Relaxed structures from a DFT study of F on O's site in amorphous Ga-Zn oxide (Ga:Zn = 1:1)

They can include metastable forms and reference structures, such as a clean host or a free molecule. Learned potentials proposed many of the starting structures, and made any amorphous part.

A periodic cell (FGa36O89Zn36, charge +1), relaxed in r2SCAN:
162
Lattice="12.6629 0 0 0 12.6629 0 0 0 12.6629" pbc="T T T"
Zn 4.08 6.52 0.06
O 12.061 12.041 0.057
Ga 1.305 5.089 0.186
O 0.884 6.887 0.217
O 6.591 1.469 0.3
Ga 0.564 10.629 0.327
Zn 7.645 12.375 0.343
Zn 2.373 0.522 0.38
O 9.238 0.823 0.425
O 3.572 2.047 0.436
Ga 3.573 9.962 0.471
O 2.265 11.261 0.641
Ga 10.837 0.345 1.098
O 11.878 1.934 1.143
Ga 12.263 7.857 1.096
O 8.029 3.672 1.253
O 8.784 6.278 1.392
Ga 6.897 6.213 1.538
Ga 9.576 4.54 1.599
Ga 7.654 9.416 1.561
O 0.653 4.192 1.691
O 0.386 9.435 1.702
O 7.063 11.136 1.689
Zn 7.085 2.31 2.123
F 5.339 3.278 2.068
O 4.025 6.482 2.078
O 6.524 8.019 2.087
O 3.752 9.339 2.15
O 1.835 1.144 2.224
Ga 3.766 2.216 2.24
Ga 0.491 2.46 2.389
O 11.502 6.857 2.378
O 9.283 9.156 2.491
O 10.5 12.181 2.697
O 4.408 0.551 2.85
Ga 4.814 7.995 2.814
O 10.621 4.143 3.016
Zn 9.746 7.282 3.025
Zn 1.871 9.383 2.974
Zn 12.296 5.239 3.079
O 6.235 5.414 3.109
Zn 6.122 12.163 3.097
O 3.094 3.596 3.222
Ga 4.316 5.033 3.228
Ga 2.737 0.032 3.474
O 7.356 1.08 3.55
Ga 10.11 10.489 3.457
Zn 9.172 0.393 3.907
O 2.512 10.941 3.948
O 0.2 2.556 4.182
O 8.799 6.335 4.346
O 1.355 8.173 4.376
Ga 7.406 5.217 4.553
O 4.786 8.3 4.62
O 11.496 10.033 4.561
O 5.968 10.995 4.59
O 8.878 11.242 4.627
Zn 10.038 3.377 4.713
O 8.057 3.51 4.714
Zn 1.806 3.599 4.786
O 0.685 5.314 4.813
O 3.812 5.546 4.92
Zn 4.256 10.251 4.863
O 2.359 0.697 5.125
Ga 12.416 8.546 5.145
Ga 6.972 2.087 5.168
Zn 2.283 6.665 5.153
Zn 12.35 1.17 5.344
O 10.28 1.382 5.297
O 5.286 2.684 5.32
O 11.148 7.225 5.319
Ga 7.474 10.509 5.558
O 7.668 8.651 5.742
Zn 1.802 11.529 5.76
Zn 9.196 7.396 5.915
Ga 6.056 7.698 5.852
Zn 3.879 1.505 5.983
Ga 11.986 5.699 6.002
O 6.537 5.911 6.04
Zn 4.5 4.324 6.248
O 10.801 4.315 6.247
O 0.091 12.219 6.286
O 7.633 0.905 6.438
Zn 11.392 10.771 6.426
O 2.718 3.188 6.452
O 3.232 10.461 6.539
Ga 9.45 0.659 6.835
O 12.521 9.169 6.951
O 4.651 0.175 7.127
O 2.304 7.153 7.065
O 7.155 10.981 7.304
O 9.988 11.63 7.315
Zn 3.324 8.71 7.415
O 5.301 8.184 7.465
O 9.279 6.587 7.729
Ga 6.389 12.636 7.693
Ga 9.892 4.808 7.767
O 12.127 6.158 7.779
O 8.357 3.851 7.855
Zn 6.919 5.098 7.879
O 0.286 2.087 8.015
Ga 1.852 3.048 8.047
O 5.152 4.302 8.021
Zn 0.575 0.107 8.097
Ga 3.741 11.398 8.107
Ga 12.399 7.917 8.286
Zn 6.526 9.53 8.515
O 9.752 1.312 8.571
Ga 2.245 6.325 8.663
O 2.392 12.496 8.724
O 1.57 4.638 8.894
O 6.549 1.291 9.022
Zn 5.185 2.648 8.959
Zn 5.246 6.859 8.969
Zn 11.353 2.294 9.103
Zn 8.143 2.358 9.07
O 3.083 9.721 9.085
O 5.359 11.241 9.079
Zn 10.242 11.85 9.2
Ga 9.34 7.554 9.287
O 3.135 2.566 9.362
O 10.764 4.308 9.422
O 11.018 8.424 9.432
O 12.138 12.157 9.514
O 0.894 7.235 9.648
O 8.1 8.834 9.561
Zn 12.56 5.176 9.703
O 6.884 6.058 9.662
O 3.656 6.234 9.794
Ga 2.823 0.913 10.114
O 5.602 8.492 10.119
Zn 3.421 4.363 10.492
Ga 4.053 9.264 10.527
O 8.208 3.501 10.823
O 10.115 10.806 10.808
Ga 5.584 11.853 10.785
O 5.205 3.428 10.92
Ga 9.631 4.679 10.885
O 9.362 6.483 10.855
O 4.446 0.624 10.987
O 11.422 1.841 11.027
Zn 6.563 4.759 11.048
Ga 11.329 9.461 10.973
Zn 8.32 10.154 11
Ga 12.42 0.279 11.098
Zn 6.946 7.59 11.134
O 7.314 11.757 11.218
Zn 1.43 7.985 11.346
O 1.493 0.834 11.362
O 0.458 9.728 11.38
O 0.278 4.304 11.505
O 4.618 10.587 11.778
O 3.263 8.381 12.043
Ga 5.087 2.023 12.089
Ga 11.829 3.089 12.313
O 3.016 5.002 12.283
Zn 8.369 2.39 12.398
O 6.129 6.165 12.502
O 11.016 8.427 12.504
O 7.956 8.802 12.463
O 10.37 4.237 12.555
Zn 9.407 7.448 12.595

A periodic cell (FGa36O89Zn36, charge +1), relaxed in HSE06:
162
Lattice="12.6629 0 0 0 12.6629 0 0 0 12.6629" pbc="T T T"
Zn 4.08 6.516 0.072
O 12.065 12.043 0.057
Ga 1.303 5.089 0.19
O 0.878 6.882 0.216
O 6.596 1.465 0.29
Ga 0.558 10.625 0.324
Zn 7.646 12.372 0.333
Zn 2.378 0.517 0.378
O 9.253 0.802 0.401
O 3.586 2.035 0.431
Ga 3.559 9.955 0.465
O 2.257 11.252 0.635
Ga 10.84 0.341 1.097
O 11.88 1.93 1.146
Ga 12.262 7.854 1.093
O 8.061 3.639 1.26
O 8.774 6.266 1.395
Ga 6.891 6.228 1.545
Ga 9.58 4.537 1.599
Ga 7.66 9.417 1.562
O 0.66 4.184 1.692
O 0.385 9.429 1.693
O 7.074 11.134 1.688
F 5.346 3.275 2.046
Zn 7.078 2.301 2.114
O 4.036 6.491 2.086
O 6.523 8.027 2.09
O 3.744 9.329 2.138
O 1.846 1.146 2.217
Ga 3.774 2.219 2.229
Ga 0.499 2.453 2.385
O 11.502 6.853 2.37
O 9.283 9.159 2.492
O 10.496 12.178 2.692
O 4.414 0.554 2.833
Ga 4.817 8.007 2.814
O 10.617 4.15 3.02
Zn 9.748 7.279 3.022
Zn 1.862 9.385 2.979
Zn 12.296 5.235 3.073
O 6.233 5.41 3.104
Zn 6.133 12.16 3.099
O 3.112 3.597 3.214
Ga 4.312 5.045 3.233
Ga 2.752 0.033 3.459
Ga 10.108 10.49 3.457
O 7.362 1.086 3.554
Zn 9.174 0.385 3.915
O 2.523 10.946 3.934
O 0.219 2.539 4.174
O 8.784 6.35 4.344
O 1.34 8.178 4.382
Ga 7.4 5.228 4.551
O 4.801 8.308 4.616
O 11.49 10.031 4.559
O 5.971 11.005 4.6
O 8.875 11.236 4.625
Zn 10.024 3.393 4.721
O 8.048 3.525 4.723
Zn 1.812 3.598 4.781
O 0.676 5.311 4.818
O 3.8 5.544 4.92
Zn 4.261 10.254 4.869
O 2.385 0.693 5.105
Ga 6.977 2.091 5.166
Zn 2.265 6.662 5.167
Ga 12.404 8.548 5.151
Zn 12.329 1.172 5.342
O 10.275 1.385 5.302
O 5.293 2.676 5.318
O 11.143 7.226 5.316
Ga 7.473 10.516 5.565
Zn 1.819 11.544 5.743
O 7.661 8.662 5.758
Zn 9.184 7.395 5.922
Ga 6.055 7.707 5.859
Zn 3.888 1.499 5.981
Ga 11.978 5.704 5.999
O 6.541 5.926 6.036
Zn 4.493 4.308 6.242
O 10.795 4.326 6.252
O 0.107 12.225 6.284
O 7.64 0.914 6.436
Zn 11.405 10.782 6.421
O 2.713 3.178 6.454
O 3.237 10.471 6.543
Ga 9.45 0.662 6.84
O 12.501 9.159 6.956
O 4.656 0.179 7.139
O 2.304 7.161 7.072
O 7.157 10.995 7.307
O 9.999 11.64 7.312
Zn 3.321 8.72 7.423
O 5.298 8.188 7.467
O 9.287 6.59 7.737
Ga 6.393 12.647 7.689
Ga 9.9 4.817 7.775
O 12.123 6.162 7.77
O 8.37 3.864 7.87
Zn 6.919 5.093 7.875
O 0.293 2.086 8.025
Ga 1.851 3.047 8.048
O 5.161 4.294 8.009
Zn 0.582 0.109 8.101
Ga 3.744 11.403 8.108
Ga 12.381 7.91 8.288
Zn 6.522 9.532 8.512
O 9.757 1.316 8.568
Ga 2.226 6.32 8.656
O 2.402 12.504 8.725
O 1.55 4.638 8.872
O 6.556 1.299 9.009
Zn 5.182 2.651 8.965
Zn 5.233 6.864 8.979
Zn 11.358 2.292 9.11
Zn 8.152 2.362 9.068
O 3.08 9.73 9.089
O 5.354 11.233 9.081
Zn 10.255 11.854 9.199
Ga 9.329 7.549 9.296
O 3.127 2.572 9.369
O 10.768 4.316 9.429
O 11.009 8.407 9.442
O 12.143 12.171 9.522
O 0.881 7.229 9.644
O 8.088 8.824 9.566
Zn 12.563 5.177 9.715
O 6.867 6.057 9.661
O 3.638 6.222 9.774
Ga 2.828 0.917 10.113
O 5.588 8.492 10.128
Zn 3.43 4.367 10.499
Ga 4.048 9.276 10.526
O 8.218 3.502 10.83
O 10.114 10.788 10.795
Ga 5.575 11.844 10.782
O 5.208 3.427 10.926
Ga 9.636 4.676 10.889
O 9.346 6.474 10.857
O 4.454 0.626 10.973
O 11.44 1.845 11.034
Ga 11.322 9.448 10.976
Zn 8.32 10.146 11.002
Ga 12.43 0.283 11.104
Zn 6.572 4.757 11.051
Zn 6.937 7.59 11.13
O 7.298 11.738 11.221
Zn 1.422 7.981 11.345
O 1.504 0.824 11.36
O 0.444 9.72 11.386
O 0.279 4.303 11.518
O 4.6 10.593 11.779
O 3.256 8.387 12.034
Ga 5.093 2.016 12.082
Ga 11.83 3.089 12.32
O 3.009 5.008 12.287
Zn 8.379 2.381 12.402
O 6.131 6.166 12.511
O 11.014 8.413 12.504
O 7.957 8.796 12.469
O 10.378 4.24 12.556
Zn 9.402 7.439 12.596

A periodic cell (FGa36O89Zn36, charge -1), relaxed in r2SCAN:
162
Lattice="12.6629 0 0 0 12.6629 0 0 0 12.6629" pbc="T T T"
O 12.057 12.043 0.055
O 6.612 1.476 0.194
Ga 1.243 5.105 0.159
Zn 4.25 6.031 0.249
O 0.816 6.892 0.192
Ga 0.581 10.642 0.317
O 9.271 0.8 0.4
Zn 7.642 12.399 0.373
Zn 2.418 0.56 0.486
Ga 3.585 9.995 0.46
O 2.271 11.273 0.598
O 3.686 1.956 0.676
Ga 10.855 0.351 1.116
Ga 12.242 7.874 1.107
O 11.838 1.977 1.17
F 4.901 4.34 1.239
O 8.017 3.613 1.366
O 8.8 6.247 1.423
Ga 6.919 6.154 1.573
Ga 7.649 9.393 1.585
O 0.699 4.185 1.694
Ga 9.562 4.493 1.652
O 0.382 9.446 1.695
O 7.102 11.123 1.709
O 3.911 6.539 2.146
O 6.521 7.979 2.103
O 1.508 0.849 2.214
Zn 6.764 2.461 2.197
O 3.783 9.396 2.156
Ga 4.455 2.169 2.416
Ga 0.559 2.423 2.375
O 11.527 6.854 2.406
O 9.28 9.121 2.519
O 10.526 12.145 2.697
Ga 4.795 8.006 2.81
O 4.354 0.319 2.937
Zn 1.879 9.386 2.955
O 10.625 4.161 3.066
Ga 4.301 4.949 3.094
Zn 12.321 5.209 3.085
O 6.244 5.373 3.137
Zn 9.765 7.243 3.051
Zn 6.161 12.161 3.13
O 3.228 3.384 3.2
Ga 2.624 0.036 3.443
Ga 10.125 10.464 3.457
O 7.453 1.035 3.567
Zn 9.232 0.379 3.915
O 2.464 10.921 3.974
O 0.245 2.606 4.171
O 1.362 8.154 4.349
O 8.782 6.328 4.37
Ga 7.399 5.193 4.588
O 4.776 8.295 4.627
O 11.518 10.006 4.556
O 6.013 10.942 4.603
Zn 10.057 3.332 4.74
Zn 1.924 3.608 4.706
O 8.942 11.214 4.678
O 8.079 3.508 4.808
O 0.704 5.31 4.816
O 3.765 5.428 4.835
Zn 4.252 10.291 4.813
O 2.282 0.691 5.13
Ga 7.001 2.034 5.129
Zn 2.327 6.651 5.095
Ga 12.438 8.523 5.146
Zn 12.5 1.193 5.347
O 10.348 1.367 5.321
O 11.158 7.209 5.327
O 5.318 2.604 5.4
Ga 7.51 10.5 5.582
Ga 6.065 7.715 5.845
O 7.693 8.64 5.763
Zn 1.786 11.491 5.762
Zn 3.852 1.456 5.945
Zn 9.212 7.386 5.928
Ga 12.005 5.678 6.002
O 6.51 5.917 6.056
Zn 4.514 4.278 6.207
O 10.804 4.311 6.269
O 0.089 12.203 6.304
O 2.724 3.161 6.434
Zn 11.379 10.769 6.401
O 7.665 0.898 6.466
O 3.259 10.48 6.528
Ga 9.483 0.653 6.839
O 2.314 7.176 7.005
O 12.512 9.16 6.953
O 4.659 0.172 7.13
O 7.175 10.98 7.325
O 10.013 11.627 7.347
Zn 3.34 8.725 7.391
O 5.32 8.224 7.455
O 9.288 6.588 7.743
Ga 6.404 12.643 7.692
Ga 9.883 4.804 7.778
O 12.13 6.161 7.778
O 8.348 3.86 7.908
Zn 6.881 5.075 7.886
O 0.28 2.077 7.989
Ga 1.845 3.039 8.012
O 5.14 4.247 8
Zn 0.581 0.091 8.105
Ga 3.754 11.412 8.11
Ga 12.375 7.92 8.296
Zn 6.521 9.56 8.545
O 9.762 1.311 8.585
Ga 2.22 6.339 8.596
O 2.396 12.504 8.746
O 1.549 4.642 8.843
O 6.557 1.277 9.042
Zn 5.174 2.612 8.968
Zn 5.261 6.913 8.958
Zn 8.148 2.345 9.1
Zn 11.366 2.293 9.104
O 3.11 9.755 9.054
O 5.373 11.278 9.101
Zn 10.26 11.874 9.231
O 3.11 2.563 9.34
Ga 9.314 7.539 9.311
O 10.76 4.303 9.428
O 10.999 8.406 9.452
O 12.159 12.178 9.546
O 0.899 7.245 9.63
O 8.087 8.827 9.59
Zn 12.559 5.18 9.697
O 6.875 6.069 9.651
O 3.663 6.232 9.665
Ga 2.81 0.925 10.142
O 5.584 8.524 10.124
Zn 3.417 4.386 10.366
Ga 4.046 9.339 10.537
O 10.103 10.798 10.807
Ga 5.61 11.932 10.8
O 5.165 3.456 10.92
O 8.204 3.492 10.853
Ga 9.627 4.661 10.9
O 9.366 6.465 10.87
O 4.442 0.685 10.983
O 11.434 1.844 11.021
Zn 6.575 4.743 11.021
Ga 11.305 9.452 10.996
Zn 8.306 10.159 11.026
Ga 12.456 0.301 11.13
Zn 6.897 7.616 11.166
O 7.34 11.776 11.226
Zn 1.446 7.983 11.345
O 1.519 0.879 11.427
O 0.422 9.722 11.382
O 0.195 4.32 11.5
O 4.675 10.642 11.793
O 3.18 8.534 11.991
Ga 5.043 2.079 12.143
O 2.879 5.065 12.089
Ga 11.788 3.082 12.329
Zn 8.343 2.391 12.479
O 6.233 6.173 12.49
O 10.97 8.434 12.534
O 7.953 8.798 12.482
O 10.326 4.218 12.586
Zn 9.38 7.419 12.612

A periodic cell (FGa36O89Zn36, charge -1), relaxed in HSE06:
162
Lattice="12.6629 0 0 0 12.6629 0 0 0 12.6629" pbc="T T T"
O 12.061 12.042 0.054
O 6.616 1.468 0.173
Ga 1.244 5.101 0.161
O 0.811 6.885 0.189
Zn 4.252 6.016 0.27
Ga 0.577 10.638 0.314
O 9.284 0.779 0.375
Zn 7.64 12.397 0.36
Zn 2.421 0.56 0.481
Ga 3.572 9.995 0.453
O 2.262 11.269 0.595
O 3.696 1.952 0.667
Ga 10.855 0.344 1.112
Ga 12.243 7.869 1.103
O 11.835 1.971 1.17
F 4.899 4.342 1.248
O 8.053 3.581 1.37
O 8.795 6.238 1.425
Ga 9.568 4.493 1.648
Ga 6.917 6.178 1.58
Ga 7.656 9.397 1.585
O 0.701 4.173 1.689
O 0.382 9.439 1.685
O 7.113 11.122 1.707
O 6.521 7.993 2.104
O 3.772 9.379 2.139
O 1.513 0.851 2.207
Zn 6.772 2.476 2.211
O 3.928 6.538 2.16
Ga 4.461 2.17 2.409
Ga 0.557 2.413 2.371
O 11.529 6.85 2.397
O 9.283 9.125 2.519
O 10.523 12.142 2.693
Ga 4.797 8.014 2.81
O 4.354 0.313 2.907
Zn 9.77 7.242 3.048
Zn 1.872 9.382 2.96
O 10.622 4.166 3.066
Ga 4.309 4.949 3.109
Zn 12.324 5.204 3.078
O 6.255 5.376 3.134
Zn 6.164 12.166 3.126
O 3.239 3.388 3.205
Ga 2.634 0.033 3.425
Ga 10.126 10.464 3.458
O 7.462 1.034 3.582
Zn 9.232 0.366 3.925
O 2.471 10.922 3.961
O 0.253 2.587 4.162
O 8.778 6.339 4.37
O 1.349 8.152 4.355
Ga 7.398 5.206 4.588
O 4.795 8.308 4.621
O 11.516 10.005 4.554
O 6.016 10.959 4.61
Zn 10.04 3.353 4.746
Zn 1.923 3.587 4.704
O 8.944 11.204 4.679
O 8.067 3.519 4.811
O 0.695 5.301 4.82
O 3.771 5.433 4.842
Zn 4.258 10.296 4.818
O 2.312 0.687 5.107
Ga 7.005 2.036 5.129
Zn 2.31 6.638 5.107
Ga 12.43 8.524 5.151
Zn 12.452 1.192 5.343
O 10.339 1.371 5.327
O 11.156 7.212 5.325
O 5.326 2.596 5.402
Ga 7.506 10.507 5.585
Zn 1.803 11.512 5.743
O 7.686 8.652 5.774
Zn 3.864 1.449 5.943
Zn 9.2 7.386 5.935
Ga 6.064 7.723 5.852
Ga 11.998 5.683 5.998
O 6.525 5.934 6.056
Zn 4.506 4.259 6.206
O 10.799 4.322 6.273
O 0.104 12.211 6.302
O 2.718 3.15 6.438
Zn 11.395 10.778 6.399
O 7.671 0.907 6.468
O 3.261 10.49 6.529
Ga 9.481 0.654 6.847
O 2.31 7.184 7.011
O 12.494 9.15 6.957
O 4.665 0.174 7.14
O 7.176 10.992 7.325
O 10.025 11.636 7.344
Zn 3.335 8.736 7.393
O 5.315 8.226 7.457
Ga 6.408 12.651 7.69
Ga 9.895 4.816 7.787
O 12.124 6.163 7.769
O 9.296 6.593 7.751
O 8.364 3.874 7.923
Zn 6.885 5.072 7.884
O 0.284 2.077 8.001
Ga 1.844 3.039 8.015
O 5.153 4.237 7.991
Zn 0.587 0.096 8.109
Ga 3.755 11.417 8.11
Ga 12.357 7.913 8.297
Zn 6.515 9.561 8.541
O 9.767 1.315 8.584
Ga 2.2 6.334 8.587
O 2.405 12.513 8.744
O 1.529 4.643 8.821
O 6.564 1.283 9.031
Zn 5.172 2.615 8.978
Zn 5.246 6.92 8.971
Zn 8.156 2.349 9.099
Zn 11.369 2.292 9.113
O 3.108 9.767 9.052
O 5.368 11.271 9.103
Zn 10.273 11.876 9.23
O 3.101 2.57 9.347
Ga 9.304 7.536 9.319
O 10.764 4.312 9.436
O 10.991 8.391 9.461
O 3.645 6.218 9.643
O 0.885 7.238 9.624
O 8.076 8.819 9.591
O 12.163 12.193 9.553
Zn 12.563 5.182 9.709
O 6.857 6.068 9.651
Ga 2.815 0.93 10.139
O 5.569 8.526 10.133
Zn 3.423 4.389 10.374
Ga 4.041 9.358 10.533
O 10.102 10.779 10.793
Ga 5.604 11.927 10.796
O 5.167 3.455 10.926
O 8.214 3.494 10.86
Ga 9.631 4.659 10.903
O 9.35 6.457 10.869
O 4.448 0.688 10.969
O 11.451 1.848 11.029
Zn 6.582 4.741 11.027
Ga 11.298 9.439 10.999
Zn 8.307 10.15 11.026
Ga 12.464 0.305 11.136
Zn 6.884 7.616 11.166
O 7.326 11.756 11.225
Zn 1.436 7.981 11.342
O 1.527 0.869 11.42
O 0.406 9.718 11.386
O 0.198 4.316 11.511
O 4.66 10.653 11.793
O 3.164 8.556 11.972
Ga 5.051 2.071 12.139
O 2.877 5.072 12.094
Ga 11.789 3.082 12.336
Zn 8.345 2.377 12.482
O 6.236 6.173 12.501
O 10.971 8.418 12.532
O 7.954 8.791 12.487
O 10.337 4.226 12.585
Zn 9.377 7.412 12.61
